Relaxed structures: amorphous Ni50B25Ti25

A learned potential made each cell by melting and quenching, and DFT then relaxed it at 0 K.

A cell of the glass, with its volume free (24 B, 48 Ni and 24 Ti atoms), relaxed in r2SCAN:
96
Lattice="10.1095 0 0 0 10.1095 0 0 0 10.1095" pbc="T T T"
Ni 3.563 0.532 0.063
B 5.359 1.653 0.096
B 1.567 0.119 0.199
Ni 3.814 3.081 0.181
Ni 6.807 7.57 0.517
Ni 2.576 6.955 0.618
Ni 1.717 4.481 0.777
Ti 7.645 1.493 1.063
B 7.613 3.771 1.059
B 8.194 9.214 1.139
Ni 9.977 0.341 1.385
Ti 5.762 9.652 1.435
Ni 9.124 5.101 1.548
B 4.331 1.544 1.584
Ti 10.09 2.907 1.588
Ni 5.786 2.97 1.659
Ni 8.933 7.509 1.749
Ni 6.445 5.279 1.815
Ti 3.874 4.811 1.905
Ni 2.117 1.437 1.957
Ti 2.405 9.234 2.087
Ti 4.432 7.311 2.163
Ti 1.107 6.359 2.494
B 8.931 1.418 3.036
Ni 3.712 2.758 3.037
B 8.096 5.993 2.95
Ni 6.608 7.369 3.015
Ni 8.106 9.696 2.955
Ni 7.988 3.44 3.061
Ni 5.507 1.089 3.236
Ni 1.66 3.956 3.214
B 0.469 0.796 3.322
Ni 0.417 8.769 3.284
B 5.484 5.758 3.598
Ni 4.283 9.175 3.859
Ni 9.601 5.111 3.964
B 3.792 0.949 4.146
Ti 5.787 3.537 4.082
Ni 8.655 7.56 4.114
Ni 1.941 1.73 4.307
Ni 3.668 5.074 4.352
Ni 7.455 1.464 4.469
Ti 9.867 2.721 4.679
Ti 6.573 8.985 4.7
B 1.092 9.862 4.826
Ti 2.655 7.816 4.888
Ni 4.991 7.03 4.988
Ni 1.479 5.598 5.075
Ni 9.116 9.814 5.194
Ni 3.971 2.604 5.42
B 7.675 3.299 5.35
Ti 7.641 5.731 5.452
Ni 5.23 0.574 5.689
Ni 2.943 0.166 5.804
Ti 0.123 7.432 5.795
B 10.018 4.626 5.993
B 8.122 8.079 6.092
Ni 0.827 1.182 6.395
Ni 6.255 2.474 6.537
B 1.354 9.267 6.526
Ni 8.589 1.767 6.571
Ti 2.266 3.911 6.553
Ti 5.173 4.736 6.615
Ni 3.341 6.404 6.838
B 0.167 3.024 6.987
Ni 6.273 7.381 6.99
Ti 7.175 9.982 7.095
Ti 4.262 8.82 7.365
Ti 8.312 3.986 7.522
Ni 0.285 5.782 7.502
Ni 9.595 9.291 7.549
B 6.842 5.56 7.839
Ti 3.959 1.914 7.851
B 1.485 2.297 7.951
Ni 1.48 7.859 7.971
Ti 8.379 7.195 8.232
Ni 1.921 0.157 8.266
B 3.907 4.249 8.451
Ni 7.213 1.802 8.699
Ni 2.337 5.502 8.798
B 3.143 7.326 8.766
B 6.255 8.398 8.832
Ni 5.581 0.169 8.931
Ti 9.608 1.34 8.857
B 2.401 3.501 8.863
Ni 0.274 3.783 8.987
Ti 5.127 6.24 9.139
Ti 6.059 3.731 9.272
Ni 7.949 9.533 9.419
Ni 7.874 5.306 9.694
B 2.511 8.848 9.674
B 8.494 3.207 9.789
Ni 1.619 2.047 9.947
Ni 0.13 6.182 9.91
Ni 4.456 8.385 9.979
Ti 0.199 8.465 9.995

A cell of the glass, with its volume free (24 B, 48 Ni and 24 Ti atoms), relaxed in r2SCAN:
96
Lattice="10.0779 0 0 0 10.0779 0 0 0 10.0779" pbc="T T T"
Ni 8.999 7.708 0.083
Ti 6.247 7.273 0.198
Ti 8.613 3.692 0.297
Ni 9.114 1.3 0.407
B 4.857 9.289 0.536
B 4.775 5.373 0.697
Ni 4.986 1.265 0.769
B 2.991 1.368 0.807
B 9.341 9.389 1.026
Ti 1.726 3.39 1.087
Ti 3.464 7.394 1.05
B 1.692 5.877 1.249
Ni 8.056 5.819 1.448
Ni 5.627 3.792 1.648
Ni 7.135 1.996 1.78
Ti 1.144 0.548 1.919
B 5.248 8.372 1.932
Ni 3.391 4.841 2.038
Ti 0.215 7.578 2.136
Ni 7.572 8.146 2.184
Ni 0.179 4.915 2.268
Ni 3.667 9.817 2.292
Ni 9.421 2.556 2.475
Ni 8.746 0.246 2.62
Ti 3.923 2.308 2.752
Ti 5.631 6.353 2.762
Ti 6.19 0.059 2.925
Ni 2.364 6.694 3.162
Ti 7.548 4.133 3.305
B 2.158 8.723 3.316
Ni 1.561 2.611 3.427
B 4.073 8.127 3.419
B 7.842 1.707 3.678
B 0.574 9.419 3.658
Ni 8.73 6.338 3.866
Ni 4.894 4.34 3.995
B 0.639 5.682 4.053
Ni 6.005 2.23 4.216
B 7.215 7.704 4.167
Ni 8.874 8.773 4.265
Ni 9.79 3.939 4.394
Ni 2.325 4.626 4.38
Ti 2.223 0.577 4.706
Ni 4.638 0.367 4.757
Ti 9.814 1.291 4.83
Ni 6.412 5.974 4.971
Ti 0.842 7.692 5.086
Ni 5.5 8.17 5.072
Ni 3.638 2.619 5.223
Ti 3.836 6.233 5.305
Ni 3.191 8.58 5.449
B 6.524 3.999 5.486
Ti 7.31 0.044 5.622
Ni 7.945 2.601 5.567
Ni 1.372 2.875 5.83
Ni 8.306 5.046 5.93
Ni 7.924 7.604 6.115
Ni 0.654 5.284 6.151
B 9.566 3.458 6.411
Ni 4.935 4.395 6.467
Ni 9.797 9.412 6.459
B 5.065 9.554 6.502
Ti 5.507 1.88 6.774
B 1.747 9.047 6.876
Ni 3.392 0.337 7.009
B 2.888 2.396 7.086
Ni 2.683 4.472 7.123
Ni 2.156 7.001 7.103
Ni 1.193 0.982 7.286
Ti 6.434 6.011 7.542
Ni 7.012 3.656 7.58
Ni 6.303 8.496 7.595
B 3.978 5.806 7.723
Ti 9.627 6.969 7.651
B 8.23 9.256 7.725
Ti 8.766 1.594 7.839
B 6.898 0.39 7.872
Ni 9.108 4.566 8.099
B 1.315 5.626 8.245
Ti 3.912 8.115 8.249
Ti 1.002 3.31 8.334
B 7.749 7.68 8.612
Ni 5.12 0.13 8.738
Ni 3.371 1.754 8.897
Ti 4.583 3.722 8.918
Ti 0.349 9.437 8.997
B 4.663 6.13 9.224
B 8.194 6.03 9.308
Ni 6.742 2.093 9.363
Ni 1.53 7.468 9.533
Ni 2.768 5.304 9.632
Ni 1.263 1.441 9.737
Ni 6.548 4.84 9.765
Ni 0.222 5.508 9.969
Ni 2.875 9.628 9.963
Ti 7.316 9.807 10.031

A cell of the glass, with its volume free (24 B, 48 Ni and 24 Ti atoms), relaxed in r2SCAN:
96
Lattice="10.0913 0 0 0 10.0913 0 0 0 10.0913" pbc="T T T"
Ti 7.713 6.882 0.008
Ti 0.678 0.436 0.283
Ni 3.351 0.835 0.294
Ti 3.374 4.334 0.332
B 4.997 2.547 0.494
Ni 5.002 6.181 0.529
Ni 0.432 7.517 0.604
Ni 8.203 4.733 0.883
Ni 8.47 9.125 0.872
Ti 0.664 4.829 0.987
Ni 6.953 2.274 1.163
Ni 6.194 8.32 1.208
Ni 9.327 2.716 1.294
Ni 1.653 2.582 1.384
Ni 2.265 8.91 1.443
Ni 2.707 6.518 1.52
B 8.882 0.848 1.597
B 5.056 1.29 1.686
B 3.66 2.368 1.68
B 4.458 7.496 1.971
Ni 5.173 3.794 2.141
Ni 6.682 6.133 2.264
Ni 4.436 9.514 2.317
B 7.719 8.028 2.431
B 0.303 1.477 2.457
B 1.202 7.553 2.518
Ti 6.876 0.209 2.576
Ti 9.264 6.396 2.632
Ti 2.437 0.715 2.975
Ti 9.865 9.379 2.956
Ti 7.432 3.932 3.147
Ti 2.795 3.729 3.283
Ni 10.029 3.771 3.289
Ni 4.486 5.86 3.306
Ni 8.642 1.705 3.469
Ni 4.657 1.723 3.56
Ni 1.453 5.757 3.581
Ti 5.879 8.07 3.943
Ti 3.032 7.735 4.014
Ni 8.359 7.863 4.393
Ni 0.625 1.447 4.537
Ni 0.653 7.802 4.533
B 5.751 0.325 4.591
Ni 6.883 5.914 4.692
Ni 6.739 2.19 4.824
Ni 4.817 3.893 4.834
Ni 3.953 9.799 4.781
B 3.154 5.316 4.904
Ni 7.569 10.035 4.994
B 9.616 3.054 5.201
Ni 1.391 4.012 5.225
Ti 9.223 5.428 5.271
Ni 2.848 1.984 5.353
B 6.75 4.094 5.437
B 8.859 1.439 5.538
Ni 9.619 9.566 6.03
Ti 4.808 6.272 6.099
Ti 2.004 9.87 6.129
B 9.753 7.415 6.174
Ti 5.045 1.609 6.417
Ti 1.905 6.581 6.399
B 3.727 8.339 6.355
Ni 5.658 9.153 6.414
Ni 8.094 3.068 6.581
B 7.13 5.303 6.686
Ti 7.561 7.589 6.737
Ti 3.141 3.949 6.868
Ti 0.562 2.016 7.11
Ni 10.046 4.331 7.071
Ni 5.772 3.929 7.186
B 0.55 8.339 7.285
Ti 7.766 0.442 7.435
B 2.956 1.664 7.447
B 4.625 7.963 7.913
B 0.534 9.927 7.953
Ni 3.993 9.997 8.053
Ni 5.988 6.18 8.305
B 2.01 0.591 8.409
Ni 8.022 4.849 8.409
Ti 9.935 6.401 8.366
Ni 6.728 2.22 8.539
Ni 3.525 6.323 8.541
B 4.657 4.694 8.584
Ni 1.648 4.795 8.572
Ni 4.383 2.538 8.674
Ni 6.42 8.547 8.712
Ni 9.113 8.822 8.705
Ti 2.112 8.426 8.845
Ni 2.01 2.498 9.109
Ni 9.871 3.432 9.25
Ni 8.566 1.167 9.63
B 7.998 3.174 9.705
B 1.881 6.305 9.787
Ti 5.833 0.354 9.859
Ni 6.063 4.146 9.882
Ni 4.205 8.381 10.044

A cell of the glass, with its volume free (24 B, 48 Ni and 24 Ti atoms), relaxed in r2SCAN:
96
Lattice="10.0873 0 0 0 10.0873 0 0 0 10.0873" pbc="T T T"
Ni 8.713 0.847 0.114
Ni 1.867 4.041 0.134
Ti 9.255 8.381 0.126
Ni 2.502 0.239 0.208
Ti 4.701 4.364 0.164
B 5.486 2.154 0.326
Ti 1.983 7.921 0.368
Ti 7.569 3.12 0.668
Ni 4.295 8.723 0.8
Ti 6.7 10.073 0.85
Ni 6.255 5.826 0.984
Ni 9.801 3.999 1.14
B 3.958 6.502 1.052
Ni 9.939 6.297 1.17
Ni 1.922 2.17 1.844
B 8.183 5.394 1.76
Ni 0.696 10.025 1.814
Ti 4.28 1.122 1.883
B 8.761 9.884 2.007
Ni 9.476 1.86 2.085
Ti 1.999 5.381 2.07
Ni 8.142 7.525 2.111
B 2.692 9.354 2.151
Ni 5.761 3.183 2.319
Ti 5.708 7.756 2.448
Ni 0.776 7.776 2.585
Ni 4.455 5.269 2.712
Ni 3.258 7.49 2.778
Ni 8.279 3.733 3.005
B 7.431 9.244 2.978
B 5.946 10.066 3.073
B 2.435 0.663 3.205
Ni 0.615 3.596 3.329
Ni 6.776 5.505 3.252
Ti 7.735 1.328 3.518
Ti 3.121 3.166 3.714
Ti 9.564 5.806 3.773
Ni 4.194 9.489 3.82
Ni 0.722 1.248 4.037
B 6.712 3.359 4.139
B 1.761 6.945 4.05
B 3.374 5.932 4.237
Ti 9.419 9.093 4.171
Ni 5.282 1.688 4.284
Ni 1.858 9.011 4.267
Ni 7.575 7.394 4.488
Ni 5.078 6.955 4.603
Ni 1.705 5.128 4.88
Ni 9.069 2.898 5.234
B 0.997 3.114 5.217
Ti 6.392 9.399 5.247
Ni 2.907 0.981 5.256
Ti 5.133 4.442 5.333
Ni 7.621 4.811 5.327
Ni 8.556 0.56 5.83
B 4.304 2.288 5.926
B 8.606 6.501 5.938
Ti 3.695 8.348 6.082
B 1.547 9.78 6.063
Ti 6.82 2.158 6.23
Ni 2.703 3.404 6.235
Ti 0.858 7.317 6.19
B 8.345 8.291 6.22
Ni 9.85 5.052 6.32
Ni 0.659 1.494 6.375
Ni 3.637 5.89 6.388
Ni 4.858 0.563 6.709
Ti 6.429 6.879 6.813
B 1.728 5.169 6.935
Ni 9.956 9.285 7.09
B 5.369 8.821 7.591
Ni 4.869 2.946 7.747
Ti 7.788 4.261 7.702
Ni 0.782 3.502 7.816
B 5.272 4.986 7.807
Ti 2.441 1.604 7.906
Ni 8.893 7.144 7.871
Ni 2.36 9.225 7.91
Ni 8.984 1.935 7.972
Ti 7.5 9.712 8.036
Ni 2.284 6.849 8.103
Ni 3.153 4.588 8.32
B 0.697 8.029 8.485
Ni 6.752 1.931 8.859
B 6.385 5.663 8.945
Ti 4.496 7.015 8.881
Ti 0.505 5.656 9.016
Ti 4.642 0.427 9.069
Ni 0.484 9.999 9.174
B 9.483 3.502 9.268
B 5.8 8.788 9.309
Ni 7.115 7.469 9.556
Ni 8.249 5.35 9.774
Ni 0.718 2.078 9.861
Ni 3.436 2.417 9.956
B 2.845 5.817 9.973

A cell of the glass, with its volume free (24 B, 48 Ni and 24 Ti atoms), relaxed in r2SCAN:
96
Lattice="10.0963 0 0 0 10.0963 0 0 0 10.0963" pbc="T T T"
Ni 1.816 5.625 0.506
Ni 0.389 2.043 0.576
B 7.3 6.75 0.553
B 8.395 1.168 0.696
Ni 3.933 4.463 0.719
Ti 5.415 8.677 0.715
Ti 2.842 1.181 0.811
B 5.228 2.968 0.871
Ti 9.425 5.594 0.935
B 1.859 9.198 0.903
Ni 5.237 0.947 1.043
Ni 10.083 9.896 0.998
Ni 8.77 8.002 1.14
Ni 5.561 6.266 1.489
Ti 3.255 7.52 1.879
Ti 1.746 3.671 2.041
Ni 0.799 7.642 1.998
B 5.501 4.298 2.105
B 9.171 1.221 2.226
Ti 6.997 2.418 2.166
Ni 9.354 3.31 2.293
Ni 7.473 4.899 2.331
Ti 7.34 9.889 2.51
Ni 4.272 2.735 2.608
B 1.649 5.975 2.595
Ni 1.968 9.721 2.829
B 5.337 7.842 2.916
Ni 3.577 5.254 2.986
Ti 7.663 7.251 2.959
Ni 0.814 1.721 3.224
Ni 9.548 9.367 3.209
B 2.831 1.519 3.265
Ti 4.547 9.965 3.337
Ni 10.004 5.405 3.445
Ni 5.696 5.914 3.831
B 8.438 3.985 3.928
B 6.259 1.196 4.213
B 0.114 3.498 4.202
B 2.036 5.284 4.235
Ti 8.563 1.658 4.394
B 4.623 1.845 4.408
Ni 2.645 3.283 4.429
Ni 3.734 7.498 4.397
Ti 6.269 3.565 4.615
Ti 0.947 7.46 4.641
B 2.626 9.158 4.633
Ni 7.941 5.766 4.772
Ni 8.65 8.111 5.031
Ni 0.783 9.884 5.152
Ni 2.955 0.967 5.345
Ti 5.93 7.899 5.253
Ni 7.175 9.959 5.473
Ni 0.771 2.245 5.617
Ti 4.313 5.178 5.622
B 4.344 2.936 5.669
Ni 0.871 4.65 5.721
Ni 8.787 3.742 5.988
Ni 2.47 6.276 6.26
Ni 9.263 0.882 6.573
Ti 5.115 0.964 6.579
Ni 7.272 2.012 6.719
Ni 9.503 6.394 6.669
B 1.26 0.741 6.939
Ti 2.636 8.838 6.931
Ti 2.621 3.192 7.013
Ti 7.171 5.576 6.986
Ni 7.421 8.06 7.149
Ni 4.547 7.217 7.22
Ti 9.737 8.852 7.218
Ni 5.526 3.556 7.303
B 1.125 7.173 7.399
B 7.436 0.114 7.482
B 5.214 5.484 7.92
Ni 2.959 1.054 8.044
Ti 0.094 2.633 8.045
B 7.571 3.429 8.01
Ni 5.528 9.265 8.156
Ni 1.113 5.261 8.259
B 2.597 6.759 8.273
Ni 8.984 4.688 8.42
Ni 3.504 4.864 8.426
Ni 8.922 0.773 8.929
Ni 1.095 0.128 9.003
Ni 8.65 6.885 9.011
Ni 6.185 6.971 9.018
B 4.481 0.462 9.239
Ti 6.61 1.596 9.224
Ni 4.433 2.531 9.214
Ni 2.14 3.168 9.505
Ti 0.862 7.788 9.521
Ni 3.223 8.981 9.489
Ti 7.698 9.006 9.488
Ti 6.385 4.577 9.801
Ni 3.925 6.739 9.763
Ni 8.447 3.106 10.032
B 0.46 4.007 9.968

A cell of the glass, with its volume free (24 B, 48 Ni and 24 Ti atoms), relaxed in r2SCAN:
96
Lattice="10.0956 0 0 0 10.0956 0 0 0 10.0956" pbc="T T T"
B 7.251 9.018 0.001
Ti 9.035 7.566 0.113
Ti 4.155 0.874 0.259
Ti 6.029 6.905 0.29
Ni 1.355 7.427 0.292
Ni 2.352 9.448 0.382
Ti 3.459 3.708 0.459
Ni 3.744 6.341 0.515
B 4.03 8.369 0.649
Ni 1.743 1.782 0.72
B 1.936 5.536 0.65
Ni 0.073 9.784 0.668
B 5.48 2.552 0.94
Ti 0.296 3.723 0.986
Ni 5.774 9.312 1.165
Ni 7.912 5.424 1.291
B 9.786 1.567 1.38
Ti 7.674 2.906 1.675
Ni 5.499 4.522 1.69
B 6.079 1.153 1.821
Ti 8.175 0.14 2.106
Ni 0.574 5.956 2.08
Ni 7.393 7.828 2.205
Ni 3.784 9.65 2.326
Ni 3.138 5.164 2.482
Ni 4.88 7.384 2.493
B 8.869 6.616 2.576
Ti 1.529 0.522 2.702
Ni 1.889 3.146 2.737
B 6.429 5.985 2.651
Ti 2.384 7.699 2.651
Ni 10.057 8.357 2.677
Ti 4.331 2.096 2.881
B 9.853 2.246 2.897
B 6.665 1.568 3.394
Ni 9.543 4.294 3.388
Ti 5.802 9.57 3.769
Ni 6.212 3.642 4.044
B 9.778 6.284 3.955
B 6.341 7.279 4.009
Ni 9.684 0.45 4.219
Ni 7.655 5.692 4.224
Ni 8.317 2.505 4.256
B 7.679 0.521 4.427
Ti 1.643 5.086 4.446
Ti 4.783 5.557 4.366
B 0.919 9.062 4.428
Ni 3.603 3.466 4.539
Ni 3.354 0.204 4.563
Ti 8.515 8.149 4.607
B 2.936 6.918 4.662
Ti 1.044 2.513 4.851
Ni 4.5 8.005 5.061
Ni 1.002 7.269 5.226
B 1.377 0.405 5.307
B 9.424 3.747 5.456
Ti 6.062 1.808 5.62
Ni 9.474 5.735 5.959
Ni 7.39 9.67 6.214
Ni 10.008 9.27 6.308
Ti 8.934 1.511 6.389
Ti 3.295 1.753 6.398
Ni 5.052 4.039 6.444
Ti 2.408 8.812 6.384
Ti 7.48 4.242 6.481
Ni 3.299 6.388 6.512
Ti 6.392 7.092 6.484
Ni 2.563 4.062 6.621
Ni 4.955 9.873 6.558
B 1.424 5.669 6.658
Ni 1.095 1.1 7.234
Ni 8.659 7.683 7.334
B 4.419 7.951 7.271
Ti 0.327 3.75 7.526
B 6.377 0.584 7.812
Ni 0.817 7.018 7.808
Ni 7.429 2.252 7.988
B 9.185 5.754 7.956
B 3.955 3.921 8.135
Ni 4.956 2.001 8.196
Ni 3.266 0.057 8.254
Ni 4.862 5.838 8.3
Ni 7.341 5.987 8.522
Ni 8.178 9.827 8.473
Ni 2.397 2.632 8.631
Ni 0.724 9.202 8.59
Ni 2.428 5.26 8.731
B 7.267 7.976 8.7
Ni 5.497 8.984 8.744
Ni 3.202 7.792 8.77
B 1.678 0.783 9.159
Ni 8.583 4.017 9.204
Ti 9.509 1.595 9.339
Ti 6.122 3.978 9.322
Ni 0.181 5.558 9.643
Ni 6.689 1.087 9.956
